Relaxed structures from a DFT study of TaCl5 adsorbed on hydroxylated anatase TiO2(001), with 4.7 terminal OH per nm²

They can include metastable forms and reference structures, such as a clean host or a free molecule. Learned potentials proposed many of the starting structures, and made any amorphous part.

A slab (Cl5H12O78TaTi36), relaxed in r2SCAN+rVV10 with the first 63 atoms held:
132
Lattice="11.3252 0 0 0 11.3252 0 0 0 33" pbc="T T F"
H 8.209 0.358 5
H 1.219 0.565 5.51
H 5.074 3.08 5.616
O 7.602 0.597 5.709
H 11.316 2.146 5.725
O 0.296 0.587 5.818
O 3.492 0.589 5.821
H 3.692 1.567 5.768
H 7.426 2.144 5.76
O 11.254 3.138 5.788
O 4.137 3.077 5.883
O 7.269 3.125 5.881
O 0.017 5.879 6.621
O 3.733 5.895 6.627
O 7.56 5.909 6.598
O 11.28 9.149 6.622
O 3.805 9.166 6.598
O 7.571 9.197 6.658
Ti 11.31 4.165 7.205
Ti 3.755 10.856 7.22
Ti 7.536 10.867 7.233
Ti 3.772 4.221 7.28
Ti 7.527 4.213 7.252
Ti 11.322 10.812 7.269
Ti -0.001 7.499 7.414
Ti 3.772 7.538 7.405
Ti 7.549 7.511 7.417
O 9.453 11.131 7.65
O 5.666 11.151 7.643
O 1.909 3.917 7.657
O 9.411 4.004 7.693
O 5.644 4.198 7.778
O 5.663 7.532 7.775
O 9.434 7.519 7.785
O 1.884 7.566 7.78
O 1.871 10.9 7.752
O 3.765 3.738 9.233
O 7.541 3.722 9.218
O 11.323 3.737 9.187
O 7.551 11.246 9.197
O 11.315 11.25 9.237
O 3.781 11.277 9.204
O 3.774 7.502 9.328
O 7.546 7.479 9.333
O 11.324 7.494 9.337
Ti 1.874 3.714 9.639
Ti 9.431 3.734 9.633
Ti 5.655 11.305 9.639
Ti 9.438 11.298 9.65
Ti 5.659 3.75 9.663
Ti 1.887 7.501 9.727
Ti 5.658 7.518 9.728
Ti 9.437 7.51 9.728
Ti 1.89 11.271 9.658
O 1.877 1.839 10.058
O 5.665 1.846 10.059
O 9.434 1.844 10.06
O 1.883 5.615 10.093
O 5.657 5.631 10.125
O 9.435 5.617 10.103
O 1.894 9.389 10.119
O 5.66 9.404 10.093
O 9.427 9.398 10.096
O 5.657 11.295 11.632
O 9.434 11.293 11.635
O 1.883 3.715 11.671
O 5.656 3.721 11.69
O 9.428 3.719 11.679
O 1.868 7.504 11.678
O 5.668 7.519 11.688
O 9.431 7.512 11.681
O 1.883 11.287 11.654
Ti 1.87 9.408 12.035
Ti 5.666 9.417 12.026
Ti 9.43 9.414 12.029
Ti 1.873 1.854 12.104
Ti 5.671 1.853 12.102
Ti 9.433 1.862 12.1
Ti 1.866 5.602 12.104
Ti 5.671 5.602 12.116
Ti 9.431 5.602 12.12
O 3.769 9.366 12.419
O 7.546 9.384 12.426
O 11.316 9.374 12.431
O 3.771 1.794 12.536
O 7.548 1.798 12.533
O 11.321 1.803 12.538
O 3.77 5.614 12.523
O 11.318 5.582 12.541
O 7.541 5.596 12.555
O 9.436 5.938 14.035
O 1.889 5.959 14.021
O 1.883 9.45 13.988
O 5.655 9.461 13.976
O 9.43 9.47 13.982
O 1.89 1.74 14.083
O 5.657 1.718 14.071
O 9.432 1.724 14.08
O 5.639 5.871 14.067
Ti 3.769 9.41 14.315
Ti 7.545 9.411 14.346
Ti 11.316 9.416 14.351
Ti 7.554 1.441 14.535
Ti 3.772 1.453 14.494
Ti 11.312 1.451 14.536
Ti 3.771 6.097 14.456
Ti 7.552 6.076 14.535
Ti 11.317 6.093 14.518
O 3.769 11.114 15.022
O 3.77 7.772 15.098
O 7.531 7.802 15.132
O 11.318 7.811 15.143
O 0.006 11.108 15.1
O 7.534 11.1 15.104
O 3.663 4.914 15.863
O 0.042 5.036 15.902
O 7.581 5.027 15.92
H 3.844 3.451 15.999
O 3.831 2.432 16.129
O 7.529 2.465 16.052
O 11.319 2.478 16.053
H 7.579 4.039 16.07
H 11.32 4.048 16.052
H 2.979 5.038 16.545
H 0.484 2.156 16.827
H 7.036 2.154 16.828
Cl 5.43 0.382 17.747
Cl 2.09 0.458 17.696
Ta 3.798 1.992 18.22
Cl 2.145 3.693 18.332
Cl 5.443 3.635 18.39
Cl 3.724 1.556 20.45

A slab (Cl5H12O78TaTi36), relaxed in r2SCAN+rVV10 with the first 63 atoms held:
132
Lattice="11.3252 0 0 0 11.3252 0 0 0 33" pbc="T T F"
H 8.209 0.358 5
H 1.219 0.565 5.51
H 5.074 3.08 5.616
O 7.602 0.597 5.709
H 11.316 2.146 5.725
O 0.296 0.587 5.818
O 3.492 0.589 5.821
H 3.692 1.567 5.768
H 7.426 2.144 5.76
O 11.254 3.138 5.788
O 4.137 3.077 5.883
O 7.269 3.125 5.881
O 0.017 5.879 6.621
O 3.733 5.895 6.627
O 7.56 5.909 6.598
O 11.28 9.149 6.622
O 3.805 9.166 6.598
O 7.571 9.197 6.658
Ti 11.31 4.165 7.205
Ti 3.755 10.856 7.22
Ti 7.536 10.867 7.233
Ti 3.772 4.221 7.28
Ti 7.527 4.213 7.252
Ti 11.322 10.812 7.269
Ti -0.001 7.499 7.414
Ti 3.772 7.538 7.405
Ti 7.549 7.511 7.417
O 9.453 11.131 7.65
O 5.666 11.151 7.643
O 1.909 3.917 7.657
O 9.411 4.004 7.693
O 5.644 4.198 7.778
O 5.663 7.532 7.775
O 9.434 7.519 7.785
O 1.884 7.566 7.78
O 1.871 10.9 7.752
O 3.765 3.738 9.233
O 7.541 3.722 9.218
O 11.323 3.737 9.187
O 7.551 11.246 9.197
O 11.315 11.25 9.237
O 3.781 11.277 9.204
O 3.774 7.502 9.328
O 7.546 7.479 9.333
O 11.324 7.494 9.337
Ti 1.874 3.714 9.639
Ti 9.431 3.734 9.633
Ti 5.655 11.305 9.639
Ti 9.438 11.298 9.65
Ti 5.659 3.75 9.663
Ti 1.887 7.501 9.727
Ti 5.658 7.518 9.728
Ti 9.437 7.51 9.728
Ti 1.89 11.271 9.658
O 1.877 1.839 10.058
O 5.665 1.846 10.059
O 9.434 1.844 10.06
O 1.883 5.615 10.093
O 5.657 5.631 10.125
O 9.435 5.617 10.103
O 1.894 9.389 10.119
O 5.66 9.404 10.093
O 9.427 9.398 10.096
O 1.875 11.289 11.649
O 5.638 11.296 11.617
O 9.45 11.292 11.629
O 1.874 3.723 11.671
O 5.666 3.727 11.692
O 9.43 3.727 11.679
O 1.9 7.503 11.69
O 5.653 7.524 11.697
O 9.428 7.511 11.69
Ti 1.883 9.407 12.04
Ti 5.645 9.417 12.026
Ti 9.441 9.412 12.024
Ti 5.637 1.842 12.094
Ti 1.873 1.85 12.101
Ti 9.442 1.856 12.088
Ti 1.891 5.596 12.117
Ti 5.654 5.597 12.122
Ti 9.452 5.595 12.119
O 3.767 9.439 12.435
O 11.322 9.386 12.427
O 7.543 9.452 12.413
O 3.756 1.844 12.537
O 7.546 1.812 12.504
O 11.313 1.828 12.528
O 0.002 5.627 12.549
O 3.785 5.623 12.547
O 7.546 5.65 12.55
O 5.663 1.55 14.02
O 9.425 1.63 14.05
O 1.88 9.408 13.994
O 5.66 9.433 13.979
O 9.428 9.42 13.974
O 1.855 1.635 14.061
O 1.907 5.833 14.061
O 5.672 5.773 14.104
O 9.426 5.785 14.073
Ti 7.543 9.424 14.312
Ti 11.319 9.38 14.347
Ti 3.769 9.428 14.354
Ti 3.763 1.422 14.525
Ti 7.543 1.397 14.45
Ti 11.322 1.398 14.519
Ti 0.004 6.04 14.546
Ti 3.767 6.064 14.538
Ti 7.554 6.053 14.5
O 7.546 7.732 15.014
O 3.798 7.746 15.092
O 11.312 7.76 15.124
O 7.549 11.065 15.114
O 11.291 11.055 15.114
O 3.756 11.043 15.153
O 3.815 2.487 15.902
O 7.496 2.578 15.86
O 11.251 2.452 16.017
H 7.662 4.057 15.988
O 0.05 5.021 15.957
H 3.772 3.476 16.053
H 0.059 4.031 16.067
O 3.755 5.041 16.053
O 7.63 5.071 16.125
H 6.85 2.473 16.583
H 10.626 2.28 16.736
H 4.256 5.357 16.825
Cl 5.838 6.995 17.704
Cl 9.16 7.15 17.786
Ta 7.598 5.511 18.217
Cl 5.95 3.772 18.286
Cl 9.246 3.858 18.393
Cl 7.484 5.884 20.457

A slab (Cl5H12O78TaTi36), relaxed in r2SCAN+rVV10 with the first 63 atoms held:
132
Lattice="11.3252 0 0 0 11.3252 0 0 0 33" pbc="T T F"
H 8.209 0.358 5
H 1.219 0.565 5.51
H 5.074 3.08 5.616
O 7.602 0.597 5.709
H 11.316 2.146 5.725
O 0.296 0.587 5.818
O 3.492 0.589 5.821
H 3.692 1.567 5.768
H 7.426 2.144 5.76
O 11.254 3.138 5.788
O 4.137 3.077 5.883
O 7.269 3.125 5.881
O 0.017 5.879 6.621
O 3.733 5.895 6.627
O 7.56 5.909 6.598
O 11.28 9.149 6.622
O 3.805 9.166 6.598
O 7.571 9.197 6.658
Ti 11.31 4.165 7.205
Ti 3.755 10.856 7.22
Ti 7.536 10.867 7.233
Ti 3.772 4.221 7.28
Ti 7.527 4.213 7.252
Ti 11.322 10.812 7.269
Ti -0.001 7.499 7.414
Ti 3.772 7.538 7.405
Ti 7.549 7.511 7.417
O 9.453 11.131 7.65
O 5.666 11.151 7.643
O 1.909 3.917 7.657
O 9.411 4.004 7.693
O 5.644 4.198 7.778
O 5.663 7.532 7.775
O 9.434 7.519 7.785
O 1.884 7.566 7.78
O 1.871 10.9 7.752
O 3.765 3.738 9.233
O 7.541 3.722 9.218
O 11.323 3.737 9.187
O 7.551 11.246 9.197
O 11.315 11.25 9.237
O 3.781 11.277 9.204
O 3.774 7.502 9.328
O 7.546 7.479 9.333
O 11.324 7.494 9.337
Ti 1.874 3.714 9.639
Ti 9.431 3.734 9.633
Ti 5.655 11.305 9.639
Ti 9.438 11.298 9.65
Ti 5.659 3.75 9.663
Ti 1.887 7.501 9.727
Ti 5.658 7.518 9.728
Ti 9.437 7.51 9.728
Ti 1.89 11.271 9.658
O 1.877 1.839 10.058
O 5.665 1.846 10.059
O 9.434 1.844 10.06
O 1.883 5.615 10.093
O 5.657 5.631 10.125
O 9.435 5.617 10.103
O 1.894 9.389 10.119
O 5.66 9.404 10.093
O 9.427 9.398 10.096
O 1.888 11.297 11.639
O 5.656 11.281 11.596
O 9.435 11.302 11.624
O 1.893 3.714 11.662
O 5.666 3.728 11.694
O 9.418 3.72 11.672
O 1.867 7.512 11.703
O 5.663 7.523 11.699
O 9.445 7.516 11.704
Ti 1.872 9.404 12.049
Ti 5.659 9.404 12.044
Ti 9.438 9.413 12.039
Ti 1.942 1.845 12.076
Ti 5.665 1.829 12.054
Ti 9.381 1.859 12.075
Ti 1.859 5.59 12.111
Ti 5.67 5.596 12.135
Ti 9.449 5.595 12.136
O 7.55 9.422 12.446
O 7.545 1.837 12.491
O 11.322 1.841 12.536
O 3.781 1.857 12.499
O 11.321 5.572 12.496
O 3.777 5.653 12.537
O 3.763 9.43 12.453
O 11.319 9.443 12.469
O 7.542 5.639 12.58
O 5.67 1.362 13.92
O 1.91 1.649 14.044
O 5.656 9.437 13.997
O 1.858 9.564 13.992
O 9.451 9.564 13.979
O 9.405 1.666 14.052
O 9.464 5.744 14.093
O 1.878 5.764 14.052
O 5.635 5.774 14.132
Ti 0.004 1.745 14.391
Ti 7.552 9.433 14.368
Ti 11.316 9.437 14.394
Ti 3.761 9.459 14.367
Ti 3.814 1.431 14.486
Ti 7.52 1.407 14.484
Ti 3.776 6.067 14.496
Ti 0.014 5.898 14.579
Ti 7.569 6.045 14.572
O 11.308 7.692 14.795
O 11.313 3.524 14.935
O 3.714 7.76 15.048
O 7.59 7.774 15.087
O 3.791 11.088 15.167
O 7.53 11.079 15.16
O 11.299 11.286 15.242
O 4.212 2.609 15.756
O 7.043 2.603 15.771
H 6.072 2.647 15.933
H 3.924 3.562 15.935
H -0.001 3.698 15.894
O 3.545 5.033 16.024
H 7.498 4.123 16.101
O 7.607 5.108 16.058
H 2.667 5.101 16.432
O 0.252 5.541 16.386
H 0.11 6.256 17.017
Cl 1.611 9.521 17.066
Cl 9.692 9.469 17.062
Cl 9.599 1.514 17.238
Cl 1.549 1.613 17.194
Ta 11.278 11.208 17.28
Cl 11.322 11.093 19.569

A slab (Cl5H12O78TaTi36), relaxed in r2SCAN+rVV10 with the first 63 atoms held:
132
Lattice="11.3252 0 0 0 11.3252 0 0 0 33" pbc="T T F"
H 8.209 0.358 5
H 1.219 0.565 5.51
H 5.074 3.08 5.616
O 7.602 0.597 5.709
H 11.316 2.146 5.725
O 0.296 0.587 5.818
O 3.492 0.589 5.821
H 3.692 1.567 5.768
H 7.426 2.144 5.76
O 11.254 3.138 5.788
O 4.137 3.077 5.883
O 7.269 3.125 5.881
O 0.017 5.879 6.621
O 3.733 5.895 6.627
O 7.56 5.909 6.598
O 11.28 9.149 6.622
O 3.805 9.166 6.598
O 7.571 9.197 6.658
Ti 11.31 4.165 7.205
Ti 3.755 10.856 7.22
Ti 7.536 10.867 7.233
Ti 3.772 4.221 7.28
Ti 7.527 4.213 7.252
Ti 11.322 10.812 7.269
Ti -0.001 7.499 7.414
Ti 3.772 7.538 7.405
Ti 7.549 7.511 7.417
O 9.453 11.131 7.65
O 5.666 11.151 7.643
O 1.909 3.917 7.657
O 9.411 4.004 7.693
O 5.644 4.198 7.778
O 5.663 7.532 7.775
O 9.434 7.519 7.785
O 1.884 7.566 7.78
O 1.871 10.9 7.752
O 3.765 3.738 9.233
O 7.541 3.722 9.218
O 11.323 3.737 9.187
O 7.551 11.246 9.197
O 11.315 11.25 9.237
O 3.781 11.277 9.204
O 3.774 7.502 9.328
O 7.546 7.479 9.333
O 11.324 7.494 9.337
Ti 1.874 3.714 9.639
Ti 9.431 3.734 9.633
Ti 5.655 11.305 9.639
Ti 9.438 11.298 9.65
Ti 5.659 3.75 9.663
Ti 1.887 7.501 9.727
Ti 5.658 7.518 9.728
Ti 9.437 7.51 9.728
Ti 1.89 11.271 9.658
O 1.877 1.839 10.058
O 5.665 1.846 10.059
O 9.434 1.844 10.06
O 1.883 5.615 10.093
O 5.657 5.631 10.125
O 9.435 5.617 10.103
O 1.894 9.389 10.119
O 5.66 9.404 10.093
O 9.427 9.398 10.096
O 1.886 11.297 11.639
O 5.654 11.281 11.596
O 9.433 11.302 11.624
O 1.89 3.713 11.662
O 5.663 3.728 11.694
O 9.416 3.72 11.672
O 1.865 7.512 11.702
O 5.662 7.523 11.699
O 9.443 7.516 11.704
Ti 1.871 9.404 12.049
Ti 5.658 9.404 12.044
Ti 9.437 9.413 12.04
Ti 1.94 1.845 12.076
Ti 5.662 1.83 12.055
Ti 9.379 1.859 12.076
Ti 1.857 5.59 12.111
Ti 5.668 5.596 12.135
Ti 9.447 5.595 12.136
O 7.549 9.422 12.447
O 7.542 1.836 12.491
O 11.319 1.841 12.537
O 3.778 1.857 12.499
O 11.32 5.572 12.496
O 3.775 5.654 12.537
O 3.763 9.43 12.452
O 11.318 9.444 12.469
O 7.54 5.639 12.58
O 5.667 1.363 13.92
O 1.907 1.647 14.044
O 5.655 9.435 13.997
O 1.857 9.566 13.991
O 9.45 9.561 13.98
O 9.402 1.667 14.052
O 9.462 5.745 14.093
O 1.876 5.762 14.053
O 5.633 5.774 14.131
Ti 0.002 1.745 14.392
Ti 7.552 9.432 14.368
Ti 11.317 9.437 14.394
Ti 3.761 9.458 14.367
Ti 3.812 1.43 14.487
Ti 7.518 1.407 14.483
Ti 3.773 6.066 14.496
Ti 0.012 5.897 14.579
Ti 7.566 6.045 14.572
O 11.305 7.692 14.795
O 11.306 3.524 14.934
O 3.71 7.759 15.048
O 7.587 7.773 15.089
O 3.79 11.087 15.168
O 7.527 11.079 15.159
O 11.289 11.286 15.243
O 4.206 2.607 15.758
O 7.04 2.603 15.772
H 6.069 2.644 15.936
H 3.921 3.561 15.935
H 11.313 3.697 15.893
O 3.545 5.032 16.024
H 7.495 4.121 16.099
O 7.605 5.106 16.056
H 2.669 5.101 16.435
O 0.245 5.542 16.386
H 0.098 6.255 17.017
Cl 1.591 9.514 17.056
Cl 9.672 9.474 17.074
Cl 9.586 1.514 17.244
Cl 1.535 1.614 17.186
Ta 11.264 11.208 17.28
Cl 0.003 11.095 19.569
